Relaxed crystal structures

InSn2SbO8 (Immm), relaxed in r2SCAN:
{"group": "Immm", "cell": {"a": 6.739, "b": 6.738, "c": 6.435}, "sites": [["In", "2a", 0, 0, 0], ["Sb", "2c", 0.5, 0.5, 0], ["Sn", "4j", 0.5, 0, 0.2427], ["O", "4e", 0.3071, 0, 0], ["O", "4f", 0.1939, 0.5, 0], ["O", "8l", 0, 0.1933, 0.269]]}

TiSnO4 (I41md), relaxed in r2SCAN:
{"group": "I4_1md", "cell": {"a": 6.617, "c": 6.177}, "sites": [["Sn", "4a", 0, 0, 0], ["Ti", "4a", 0, 0, 0.4978], ["O", "8b", 0, 0.3068, 0.989], ["O", "8b", 0, 0.3035, 0.5115]]}

SnO2 (I41/amd), relaxed in r2SCAN:
{"group": "I4_1/amd", "origin": 1, "cell": {"a": 3.999, "c": 10.205}, "sites": [["Sn", "4a", 0, 0, 0], ["O", "8e", 0, 0, 0.2036]]}

SnO2 (Pnma), relaxed in r2SCAN:
{"group": "Pnma", "cell": {"a": 10.059, "b": 3.194, "c": 4.913}, "sites": [["Sn", "4c", 0.1352, 0.25, 0.0556], ["O", "4c", 0.269, 0.25, 0.3674], ["O", "4c", 0.9715, 0.25, 0.7872]]}

InSn2SbO8 (C2/c), relaxed in r2SCAN:
{"group": "C2/c", "cell": {"a": 9.49, "b": 11.502, "c": 5.244, "beta": 90.52}, "sites": [["In", "4e", 0, 0.3478, 0.25], ["Sb", "4e", 0, 0.8229, 0.25], ["Sn", "8f", 0.2421, 0.0831, 0.2543], ["O", "8f", 0.111, 0.1947, 0.0696], ["O", "8f", 0.1259, 0.0606, 0.5899], ["O", "8f", 0.1183, 0.3009, 0.5907], ["O", "8f", 0.1447, 0.4548, 0.0612]]}

CdSn2TeO8 (C2/c), relaxed in r2SCAN:
{"group": "C2/c", "cell": {"a": 9.546, "b": 11.577, "c": 5.269, "beta": 92.42}, "sites": [["Cd", "4e", 0, 0.3722, 0.25], ["Te", "4e", 0, 0.8167, 0.25], ["Sn", "8f", 0.2359, 0.0837, 0.2653], ["O", "8f", 0.1085, 0.1932, 0.0648], ["O", "8f", 0.1181, 0.0659, 0.6012], ["O", "8f", 0.1198, 0.2964, 0.6026], ["O", "8f", 0.1524, 0.4659, 0.0276]]}

InSn2SbO8 (C2/m), relaxed in r2SCAN:
{"group": "C2/m", "cell": {"a": 9.487, "b": 6.431, "c": 4.78, "beta": 89.88}, "sites": [["In", "2a", 0, 0, 0], ["Sb", "2b", 0, 0.5, 0], ["Sn", "4f", 0.25, 0.25, 0.5], ["O", "4i", 0.151, 0, 0.33], ["O", "4i", 0.346, 0, 0.7129], ["O", "8j", 0.0965, 0.2686, 0.8051]]}

CdSn2TeO8 (C2/m), relaxed in r2SCAN:
{"group": "C2/m", "cell": {"a": 9.446, "b": 6.506, "c": 4.826, "beta": 89.43}, "sites": [["Cd", "2a", 0, 0, 0], ["Te", "2b", 0, 0.5, 0], ["Sn", "4f", 0.25, 0.25, 0.5], ["O", "4i", 0.1504, 0, 0.3573], ["O", "4i", 0.3464, 0, 0.7284], ["O", "8j", 0.0943, 0.2845, 0.8021]]}

ZnSn2TeO8 (C2/m), relaxed in r2SCAN:
{"group": "C2/m", "cell": {"a": 9.419, "b": 6.307, "c": 4.725, "beta": 90.24}, "sites": [["Zn", "2a", 0, 0, 0], ["Te", "2b", 0, 0.5, 0], ["Sn", "4f", 0.25, 0.25, 0.5], ["O", "4i", 0.1516, 0, 0.323], ["O", "4i", 0.3448, 0, 0.7259], ["O", "8j", 0.0901, 0.2717, 0.8024]]}

ZnSn2TeO8 (C2/m), relaxed in SCAN:
{"group": "C2/m", "cell": {"a": 9.405, "b": 6.304, "c": 4.715, "beta": 90.25}, "sites": [["Zn", "2a", 0, 0, 0], ["Te", "2b", 0, 0.5, 0], ["Sn", "4f", 0.25, 0.25, 0.5], ["O", "4i", 0.1518, 0, 0.3215], ["O", "4i", 0.3439, 0, 0.7275], ["O", "8j", 0.0894, 0.2715, 0.8013]]}
